Relaxed structures from a DFT study of an adlayer of atomic Si on Ni(111)

They can include metastable forms and reference structures, such as a clean host or a free molecule. Learned potentials proposed many of the starting structures, and made any amorphous part.

A slab (Ni64Si14, net moment 29.8 μB), relaxed in rev-vdW-DF2 with the first 32 atoms held:
78
Lattice="9.8909 0 0 -4.9455 8.5658 0 0 0 22.5" pbc="T T F"
Ni 0 0 6
Ni 2.473 0 6
Ni 4.946 0 6
Ni 7.418 0 6
Ni -1.236 2.141 6
Ni 1.236 2.141 6
Ni 3.709 2.141 6
Ni 6.182 2.141 6
Ni -2.473 4.283 6
Ni 0 4.283 6
Ni 2.473 4.283 6
Ni 4.946 4.283 6
Ni -3.709 6.424 6
Ni -1.236 6.424 6
Ni 1.236 6.424 6
Ni 3.709 6.424 6
Ni 0 1.428 8.019
Ni 2.473 1.428 8.019
Ni 4.946 1.428 8.019
Ni 7.418 1.428 8.019
Ni -1.236 3.569 8.019
Ni 1.236 3.569 8.019
Ni 3.709 3.569 8.019
Ni 6.182 3.569 8.019
Ni -2.473 5.71 8.019
Ni 0 5.71 8.019
Ni 2.473 5.71 8.019
Ni 4.946 5.71 8.019
Ni -3.709 7.852 8.019
Ni -1.236 7.852 8.019
Ni 1.236 7.852 8.019
Ni 3.709 7.852 8.019
Ni 1.244 0.714 10.031
Ni 6.184 0.703 10.04
Ni 8.664 0.714 10.036
Ni 2.484 2.845 10.043
Ni 4.946 2.846 10.041
Ni 7.425 2.849 10.048
Ni 0.004 2.85 10.032
Ni -1.231 4.99 10.033
Ni 1.246 4.991 10.027
Ni 3.72 4.991 10.02
Ni 6.193 4.989 10.038
Ni -2.463 7.128 10.034
Ni 0.006 7.136 10.045
Ni 2.481 7.136 10.02
Ni 4.961 7.138 10.03
Ni 3.726 0.713 10.054
Ni 3.729 6.42 12.046
Ni -2.478 8.546 12.047
Ni -1.225 2.14 12.118
Ni 1.242 2.145 12.103
Ni 6.179 2.123 12.083
Ni -2.462 4.28 12.12
Ni 0.021 4.285 12.074
Ni 2.501 4.3 12.06
Ni 4.952 4.276 12.088
Ni -3.699 6.434 12.09
Ni -1.223 6.407 12.114
Ni 1.274 6.409 12.062
Ni -4.917 8.557 12.084
Ni 2.489 8.552 12.082
Ni 3.706 2.13 12.171
Ni 0.008 8.542 12.174
Si 0.006 1.326 14.039
Si 2.364 1.295 13.987
Si 7.402 1.433 14.001
Si 6.2 3.523 13.999
Si 1.33 3.668 13.975
Si 3.692 3.656 14.039
Si 0.14 5.718 14.001
Si 4.896 5.742 13.972
Si -2.574 5.764 14.047
Si -1.397 7.812 14
Si 1.354 7.75 14.019
Si 3.776 7.784 13.959
Si 4.923 1.389 14.096
Si -1.202 3.582 14.067

A slab (Ni64Si16, net moment 30.4 μB), relaxed in rev-vdW-DF2 with the first 32 atoms held:
80
Lattice="9.8909 0 0 -4.9455 8.5658 0 0 0 22.5" pbc="T T F"
Ni 0 0 6
Ni 2.473 0 6
Ni 4.946 0 6
Ni 7.418 0 6
Ni -1.236 2.141 6
Ni 1.236 2.141 6
Ni 3.709 2.141 6
Ni 6.182 2.141 6
Ni -2.473 4.283 6
Ni 0 4.283 6
Ni 2.473 4.283 6
Ni 4.946 4.283 6
Ni -3.709 6.424 6
Ni -1.236 6.424 6
Ni 1.236 6.424 6
Ni 3.709 6.424 6
Ni 0 1.428 8.019
Ni 2.473 1.428 8.019
Ni 4.946 1.428 8.019
Ni 7.418 1.428 8.019
Ni -1.236 3.569 8.019
Ni 1.236 3.569 8.019
Ni 3.709 3.569 8.019
Ni 6.182 3.569 8.019
Ni -2.473 5.71 8.019
Ni 0 5.71 8.019
Ni 2.473 5.71 8.019
Ni 4.946 5.71 8.019
Ni -3.709 7.852 8.019
Ni -1.236 7.852 8.019
Ni 1.236 7.852 8.019
Ni 3.709 7.852 8.019
Ni 1.246 0.708 10.036
Ni 3.718 0.708 10.036
Ni 6.191 0.708 10.036
Ni 8.664 0.709 10.036
Ni 0.009 2.85 10.036
Ni 2.482 2.85 10.036
Ni 4.955 2.85 10.036
Ni 7.428 2.85 10.036
Ni -1.227 4.991 10.036
Ni 1.246 4.991 10.036
Ni 3.718 4.991 10.036
Ni 6.191 4.992 10.036
Ni -2.464 7.133 10.036
Ni 0.009 7.133 10.036
Ni 2.482 7.133 10.036
Ni 4.955 7.133 10.036
Ni -1.224 2.134 12.097
Ni 1.249 2.134 12.096
Ni 3.722 2.134 12.096
Ni 6.194 2.134 12.096
Ni -2.46 4.276 12.097
Ni 0.012 4.276 12.097
Ni 2.485 4.276 12.096
Ni 4.958 4.276 12.096
Ni -3.697 6.417 12.097
Ni -1.224 6.417 12.096
Ni 1.249 6.417 12.096
Ni 3.721 6.417 12.097
Ni -4.933 8.558 12.096
Ni -2.46 8.559 12.096
Ni 0.013 8.559 12.096
Ni 2.485 8.558 12.096
Si 0.016 1.418 14.039
Si 2.489 1.418 14.038
Si 4.961 1.418 14.037
Si 7.434 1.418 14.038
Si -1.221 3.56 14.04
Si 1.252 3.56 14.039
Si 3.725 3.56 14.037
Si 6.197 3.559 14.039
Si -2.457 5.701 14.039
Si 0.015 5.701 14.039
Si 2.488 5.701 14.039
Si 4.961 5.701 14.039
Si -3.693 7.843 14.039
Si -1.221 7.843 14.038
Si 1.252 7.842 14.037
Si 3.725 7.843 14.039

A slab (Ni64Si16, net moment 30.8 μB), relaxed in rev-vdW-DF2 with the first 32 atoms held:
80
Lattice="9.8909 0 0 -4.9455 8.5658 0 0 0 22.5" pbc="T T F"
Ni 0 0 6
Ni 2.473 0 6
Ni 4.946 0 6
Ni 7.418 0 6
Ni -1.236 2.141 6
Ni 1.236 2.141 6
Ni 3.709 2.141 6
Ni 6.182 2.141 6
Ni -2.473 4.283 6
Ni 0 4.283 6
Ni 2.473 4.283 6
Ni 4.946 4.283 6
Ni -3.709 6.424 6
Ni -1.236 6.424 6
Ni 1.236 6.424 6
Ni 3.709 6.424 6
Ni 0 1.428 8.019
Ni 2.473 1.428 8.019
Ni 4.946 1.428 8.019
Ni 7.418 1.428 8.019
Ni -1.236 3.569 8.019
Ni 1.236 3.569 8.019
Ni 3.709 3.569 8.019
Ni 6.182 3.569 8.019
Ni -2.473 5.71 8.019
Ni 0 5.71 8.019
Ni 2.473 5.71 8.019
Ni 4.946 5.71 8.019
Ni -3.709 7.852 8.019
Ni -1.236 7.852 8.019
Ni 1.236 7.852 8.019
Ni 3.709 7.852 8.019
Ni 1.246 0.708 10.034
Ni 3.719 0.708 10.034
Ni 6.192 0.708 10.034
Ni 8.664 0.708 10.034
Ni 0.01 2.849 10.034
Ni 2.483 2.849 10.034
Ni 4.955 2.849 10.034
Ni 7.428 2.849 10.034
Ni -1.226 4.991 10.034
Ni 1.246 4.991 10.034
Ni 3.719 4.991 10.034
Ni 6.192 4.991 10.034
Ni -2.463 7.132 10.034
Ni 0.01 7.132 10.034
Ni 2.483 7.132 10.034
Ni 4.955 7.132 10.034
Ni -1.225 2.135 12.098
Ni 1.248 2.135 12.098
Ni 3.72 2.135 12.099
Ni 6.193 2.135 12.098
Ni -2.462 4.276 12.098
Ni 0.011 4.276 12.098
Ni 2.484 4.276 12.097
Ni 4.957 4.276 12.098
Ni -3.698 6.418 12.098
Ni -1.226 6.418 12.098
Ni 1.247 6.417 12.097
Ni 3.72 6.418 12.098
Ni -4.934 8.559 12.098
Ni -2.461 8.559 12.098
Ni 0.011 8.559 12.099
Ni 2.484 8.559 12.098
Si 1.24 0.712 14.042
Si 3.713 0.712 14.043
Si 6.185 0.711 14.043
Si 8.657 0.711 14.042
Si 0.003 2.853 14.042
Si 2.477 2.853 14.043
Si 4.949 2.853 14.042
Si 7.422 2.853 14.042
Si -1.233 4.995 14.042
Si 1.24 4.994 14.041
Si 3.712 4.995 14.042
Si 6.185 4.995 14.042
Si -2.47 7.136 14.043
Si 0.003 7.135 14.042
Si 2.476 7.135 14.042
Si 4.948 7.136 14.042
